Relaxed crystal structures

Ti2Se3S3 (Pm), relaxed in r2SCAN+rVV10:
{"group": "Pm", "cell": {"a": 5.176, "b": 3.484, "c": 9.153, "beta": 97.57}, "sites": [["Ti", "1a", 0, 0, 0], ["Ti", "1b", 0.4276, 0.5, 0.68], ["Se", "1a", 0.1746, 0, 0.5003], ["Se", "1a", 0.4747, 0, 0.8919], ["Se", "1b", 0.9521, 0.5, 0.7885], ["S", "1a", 0.6016, 0, 0.5275], ["S", "1b", 0.2367, 0.5, 0.1582], ["S", "1b", 0.8423, 0.5, 0.1619]]}

Hf2Te3S3 (Pm), relaxed in r2SCAN+rVV10:
{"group": "Pm", "cell": {"a": 5.518, "b": 3.742, "c": 9.852, "beta": 96.76}, "sites": [["Hf", "1a", 0, 0, 0], ["Hf", "1b", 0.4282, 0.5, 0.6425], ["Te", "1a", 0.1242, 0, 0.4727], ["Te", "1a", 0.4748, 0, 0.8814], ["Te", "1b", 0.9531, 0.5, 0.7681], ["S", "1a", 0.6129, 0, 0.5077], ["S", "1b", 0.2223, 0.5, 0.1468], ["S", "1b", 0.8422, 0.5, 0.149]]}

Zr2Te3S3 (Pm), relaxed in r2SCAN+rVV10:
{"group": "Pm", "cell": {"a": 5.585, "b": 3.806, "c": 9.888, "beta": 96.96}, "sites": [["Zr", "1a", 0, 0, 0], ["Zr", "1b", 0.4287, 0.5, 0.6488], ["Te", "1a", 0.1455, 0, 0.4706], ["Te", "1a", 0.475, 0, 0.884], ["Te", "1b", 0.9527, 0.5, 0.7683], ["S", "1a", 0.6045, 0, 0.5098], ["S", "1b", 0.2207, 0.5, 0.1473], ["S", "1b", 0.8477, 0.5, 0.1508]]}
